Relaxed structures: Cmc21 WP2(021) on R-3 MgPSe3(0001)

6 cells of WP2(021) on 4 of MgPSe3(0001), with [100] along [1-210]; the film is strained by +3.6% and −3.8% in the plane and +0.2% along its normal. The learned potential PET-MAD placed the film on the substrate, for up to three pairs of terminations. DFT then relaxed up to 6 Å on each side of the interface, with the rest of the substrate held and the rest of the film rigid, and the same atoms of each slab alone.

The interface (24 Mg, 120 P, 72 Se and 48 W atoms), relaxed in r2SCAN+rVV10:
264
Lattice="6.3918 0 0 0 22.1418 0 0 0 48" pbc="T T F"
Se 4.251 0.018 7.047
Se 1.085 1.837 7.047
Se 4.244 3.675 7.047
Se 1.055 5.553 7.047
Se 4.281 7.373 7.047
Se 1.048 9.21 7.047
Se 4.251 11.089 7.047
Se 1.085 12.908 7.047
Se 4.244 14.746 7.047
Se 1.055 16.624 7.047
Se 4.281 18.444 7.047
Se 1.048 20.281 7.047
P 3.195 1.844 7.649
P 6.391 7.38 7.649
P 3.195 12.915 7.649
P 6.391 18.451 7.649
Mg 6.388 0.001 8.771
Mg 6.388 3.691 8.754
Mg 3.192 5.537 8.771
Mg 3.192 9.227 8.754
Mg 6.388 11.072 8.771
Mg 6.388 14.762 8.754
Mg 3.192 16.608 8.771
Mg 3.192 20.298 8.754
P 3.195 1.847 9.863
P 6.391 7.382 9.863
P 3.195 12.918 9.863
P 6.391 18.453 9.863
Se 2.148 0.017 10.469
Se 5.304 1.856 10.472
Se 2.131 3.669 10.468
Se 5.344 5.552 10.469
Se 2.108 7.391 10.472
Se 5.327 9.204 10.468
Se 2.148 11.088 10.469
Se 5.304 12.927 10.472
Se 2.131 14.739 10.468
Se 5.344 16.623 10.469
Se 2.108 18.462 10.472
Se 5.327 20.275 10.468
Se 1.035 1.837 13.755
Se 4.269 3.72 13.755
Se 1.087 5.513 13.755
Se 4.231 7.373 13.755
Se 1.073 9.256 13.755
Se 4.283 11.049 13.755
Se 1.035 12.908 13.755
Se 4.269 14.791 13.755
Se 1.087 16.584 13.755
Se 4.231 18.444 13.755
Se 1.073 20.327 13.755
Se 4.283 22.12 13.755
P 0 0 14.359
P 3.196 5.535 14.359
P 0 11.071 14.359
P 3.196 16.606 14.359
Mg 3.196 1.845 15.442
Mg 0 7.381 15.442
Mg 3.196 12.916 15.442
Mg 0 18.451 15.442
Mg 0 3.69 15.492
Mg 3.196 9.226 15.492
Mg 0 14.761 15.492
Mg 3.196 20.297 15.492
P 0 0 16.575
P 3.196 5.535 16.575
P 0 11.071 16.575
P 3.196 16.606 16.575
Se 2.109 0.022 17.179
Se 5.318 1.815 17.179
Se 2.161 3.698 17.179
Se 5.305 5.557 17.179
Se 2.122 7.351 17.179
Se 5.357 9.234 17.179
Se 2.109 11.093 17.179
Se 5.318 12.886 17.179
Se 2.161 14.769 17.179
Se 5.305 16.628 17.179
Se 2.122 18.422 17.179
Se 5.357 20.305 17.179
Se 1.096 1.853 20.45
Se 4.308 3.651 20.437
Se 1.058 5.518 20.396
Se 4.251 7.418 20.395
Se 1.057 9.222 20.399
Se 4.206 11.078 20.441
Se 1.071 12.937 20.48
Se 4.291 14.738 20.483
Se 1.063 16.577 20.479
Se 4.288 18.451 20.465
Se 1.122 20.276 20.47
Se 4.285 22.105 20.471
P 0.031 3.686 21.024
P 3.164 9.229 21.008
P 0.008 14.754 21.094
P 3.234 20.274 21.073
Mg 3.221 5.539 22.095
Mg 6.385 7.37 22.109
Mg 6.349 11.074 22.132
Mg 3.231 1.816 22.177
Mg 3.192 12.92 22.215
Mg 3.212 16.583 22.186
Mg 0.022 18.448 22.186
Mg 0.048 22.119 22.178
P 0.033 3.698 23.24
P 3.161 9.194 23.222
P 0.013 14.755 23.317
P 3.236 20.279 23.293
Se 2.155 3.714 23.829
Se 2.119 7.358 23.803
Se 5.266 9.213 23.817
Se 2.09 11.01 23.848
Se 5.403 1.862 23.862
Se 5.359 5.515 23.855
Se 5.346 12.931 23.936
Se 2.119 14.748 23.935
Se 5.353 16.598 23.885
Se 2.166 18.452 23.883
Se 5.336 20.286 23.925
Se 2.179 22.094 23.909
P 0.428 18.349 27.05
P 1.482 3.512 27.136
P 4.678 3.529 27.079
P 5.772 10.937 27.061
P 3.633 18.25 27.129
P 1.659 1.322 27.175
P 4.854 1.32 27.186
P 2.758 8.678 27.174
P 5.956 8.728 27.182
P 2.579 10.863 27.162
P 0.606 16.14 27.163
P 3.808 16.051 27.161
P 4.591 6.352 28.447
P 5.668 13.736 28.438
P 1.391 6.351 28.467
P 2.468 13.731 28.46
P 0.328 21.117 28.456
P 3.524 21.11 28.465
W 3.067 4.532 28.707
W 6.253 4.531 28.707
W 0.946 11.911 28.703
W 4.151 11.913 28.712
W 2.003 19.292 28.695
W 5.201 19.293 28.707
W 0.058 1.354 29.127
W 3.251 1.352 29.132
W 1.143 8.733 29.131
W 4.335 8.732 29.124
W 2.199 16.115 29.12
W 5.39 16.11 29.113
P 1.548 3.095 29.941
P 4.743 3.093 29.938
P 2.629 10.476 29.944
P 5.823 10.477 29.936
P 0.488 17.856 29.928
P 3.685 17.852 29.938
P 0.639 15.074 30.744
P 1.701 0.307 30.753
P 4.899 0.31 30.754
P 2.776 7.69 30.753
P 5.969 7.691 30.75
P 3.838 15.073 30.751
P 2.982 5.574 30.967
P 6.174 5.575 30.966
P 0.848 12.958 30.965
P 4.051 12.956 30.967
P 1.913 20.333 30.965
P 5.114 20.335 30.966
P 1.612 3.125 32.091
P 4.809 3.124 32.088
P 2.679 10.505 32.094
P 5.875 10.505 32.085
P 0.547 17.885 32.079
P 3.743 17.884 32.09
W 0.084 1.249 32.407
W 3.28 1.249 32.407
W 1.149 8.629 32.407
W 4.345 8.629 32.407
W 2.214 16.01 32.407
W 5.41 16.01 32.407
W 1.358 5.461 32.879
W 4.554 5.461 32.879
W 2.423 12.842 32.879
W 5.619 12.842 32.879
W 0.293 20.222 32.879
W 3.489 20.222 32.879
P 2.847 7.19 33.659
P 6.043 7.19 33.659
P 0.716 14.57 33.659
P 3.912 14.57 33.659
P 1.782 21.951 33.659
P 4.978 21.951 33.659
P 3.011 4.409 34.477
P 6.207 4.409 34.477
P 0.881 11.79 34.477
P 4.077 11.79 34.477
P 1.946 19.17 34.477
P 5.142 19.17 34.477
P 0.001 2.285 34.684
P 3.197 2.285 34.684
P 1.066 9.666 34.684
P 4.262 9.666 34.684
P 2.131 17.046 34.684
P 5.327 17.046 34.684
P 2.897 7.233 35.807
P 6.093 7.233 35.807
P 0.766 14.613 35.807
P 3.962 14.613 35.807
P 1.832 21.994 35.807
P 5.028 21.994 35.807
W 1.376 5.357 36.122
W 4.572 5.357 36.122
W 2.441 12.738 36.122
W 5.637 12.738 36.122
W 0.31 20.118 36.122
W 3.506 20.118 36.122
W 1.577 2.242 36.584
W 4.773 2.242 36.584
W 2.643 9.622 36.584
W 5.839 9.622 36.584
W 0.512 17.003 36.584
W 3.708 17.003 36.584
P 3.078 3.945 37.453
P 6.274 3.945 37.453
P 0.947 11.325 37.453
P 4.143 11.325 37.453
P 2.013 18.706 37.453
P 5.209 18.706 37.453
P 0.009 1.141 38.113
P 3.205 1.141 38.113
P 1.074 8.521 38.113
P 4.27 8.521 38.113
P 2.14 15.902 38.113
P 5.336 15.902 38.113
P 1.242 6.403 38.358
P 4.438 6.403 38.358
P 2.308 13.784 38.358
P 5.503 13.784 38.358
P 0.177 21.164 38.358
P 3.373 21.164 38.358
W 1.596 2.061 39.674
W 4.792 2.061 39.674
P 3.12 3.999 39.681
P 6.316 3.999 39.681
W 2.661 9.441 39.674
W 5.857 9.441 39.674
P 0.989 11.38 39.681
P 4.185 11.38 39.681
W 0.53 16.822 39.674
W 3.726 16.822 39.674
P 2.054 18.76 39.681
P 5.25 18.76 39.681
W 2.823 6.406 40.148
W 6.019 6.406 40.148
W 0.692 13.787 40.148
W 3.888 13.787 40.148
W 1.757 21.167 40.148
W 4.953 21.167 40.148
P 0.085 0.682 41.028
P 3.281 0.682 41.028
P 1.15 8.062 41.028
P 4.346 8.062 41.028
P 2.215 15.443 41.028
P 5.411 15.443 41.028

The strained slab of Cmc21 WP2(021) alone (96 P and 48 W atoms), relaxed in r2SCAN+rVV10:
144
Lattice="6.3918 0 0 0 22.1418 0 0 0 26.88" pbc="T T F"
P 1.503 3.548 6.422
P 4.699 3.53 6.432
P 2.568 10.92 6.426
P 5.764 10.919 6.428
P 0.438 18.3 6.427
P 3.634 18.3 6.427
P 1.679 1.348 6.486
P 4.877 1.331 6.484
P 2.745 8.72 6.485
P 5.941 8.72 6.485
P 0.614 16.1 6.485
P 3.81 16.101 6.485
P 1.401 6.365 7.797
P 4.597 6.365 7.798
P 2.466 13.746 7.796
P 5.662 13.746 7.797
P 0.336 21.126 7.797
P 3.531 21.126 7.796
W 3.075 4.546 8.036
W 6.269 4.547 8.037
W 0.943 11.928 8.036
W 4.139 11.928 8.036
W 2.008 19.308 8.036
W 5.205 19.308 8.036
W 0.071 1.365 8.443
W 3.268 1.366 8.442
W 1.137 8.747 8.443
W 4.333 8.747 8.442
W 2.202 16.127 8.442
W 5.398 16.127 8.442
P 1.556 3.109 9.263
P 4.753 3.109 9.266
P 2.622 10.491 9.264
P 5.818 10.49 9.264
P 0.491 17.871 9.265
P 3.687 17.871 9.264
P 1.711 0.33 10.077
P 4.906 0.329 10.079
P 2.776 7.71 10.078
P 5.972 7.71 10.078
P 0.645 15.091 10.078
P 3.841 15.091 10.078
P 2.983 5.593 10.294
P 6.179 5.593 10.294
P 0.852 12.973 10.294
P 4.048 12.974 10.294
P 1.918 20.354 10.294
P 5.113 20.354 10.294
P 1.616 3.143 11.413
P 4.812 3.143 11.415
P 2.682 10.524 11.414
P 5.878 10.524 11.414
P 0.551 17.904 11.414
P 3.747 17.904 11.414
W 0.087 1.268 11.734
W 3.282 1.268 11.734
W 1.152 8.649 11.734
W 4.348 8.649 11.734
W 2.217 16.029 11.734
W 5.413 16.029 11.734
W 1.361 5.48 12.207
W 4.557 5.48 12.207
W 2.426 12.861 12.207
W 5.622 12.861 12.207
W 0.296 20.242 12.207
W 3.492 20.242 12.207
P 2.85 7.209 12.986
P 6.046 7.209 12.986
P 0.719 14.59 12.986
P 3.915 14.59 12.986
P 1.785 21.97 12.986
P 4.981 21.97 12.986
P 3.014 4.428 13.805
P 6.21 4.428 13.805
P 0.884 11.809 13.805
P 4.08 11.809 13.805
P 1.949 19.189 13.805
P 5.145 19.189 13.805
P 0.004 2.304 14.011
P 3.2 2.304 14.011
P 1.069 9.685 14.011
P 4.265 9.685 14.011
P 2.135 17.066 14.011
P 5.33 17.066 14.011
P 2.9 7.252 15.134
P 6.096 7.252 15.134
P 0.769 14.633 15.134
P 3.965 14.633 15.134
P 1.835 22.013 15.134
P 5.031 22.013 15.134
W 1.379 5.376 15.45
W 4.575 5.376 15.45
W 2.444 12.757 15.45
W 5.64 12.757 15.45
W 0.313 20.138 15.45
W 3.509 20.138 15.45
W 1.58 2.261 15.911
W 4.776 2.261 15.911
W 2.646 9.642 15.911
W 5.842 9.642 15.911
W 0.515 17.022 15.911
W 3.711 17.022 15.911
P 3.081 3.964 16.781
P 6.277 3.964 16.781
P 0.951 11.345 16.781
P 4.146 11.345 16.781
P 2.016 18.725 16.781
P 5.212 18.725 16.781
P 0.012 1.16 17.441
P 3.208 1.16 17.441
P 1.077 8.541 17.441
P 4.273 8.541 17.441
P 2.143 15.921 17.441
P 5.339 15.921 17.441
P 1.245 6.422 17.685
P 4.441 6.422 17.685
P 2.311 13.803 17.685
P 5.506 13.803 17.685
P 0.18 21.183 17.685
P 3.376 21.183 17.685
W 1.599 2.08 19.002
W 4.795 2.08 19.002
P 3.123 4.018 19.008
P 6.319 4.018 19.008
W 2.664 9.461 19.002
W 5.86 9.461 19.002
P 0.992 11.399 19.008
P 4.188 11.399 19.008
W 0.533 16.841 19.002
W 3.729 16.841 19.002
P 2.058 18.779 19.008
P 5.253 18.779 19.008
W 2.826 6.425 19.475
W 6.021 6.425 19.475
W 0.695 13.806 19.475
W 3.891 13.806 19.475
W 1.76 21.186 19.475
W 4.956 21.186 19.475
P 0.088 0.701 20.356
P 3.284 0.701 20.356
P 1.153 8.082 20.356
P 4.349 8.082 20.356
P 2.218 15.462 20.356
P 5.414 15.462 20.356
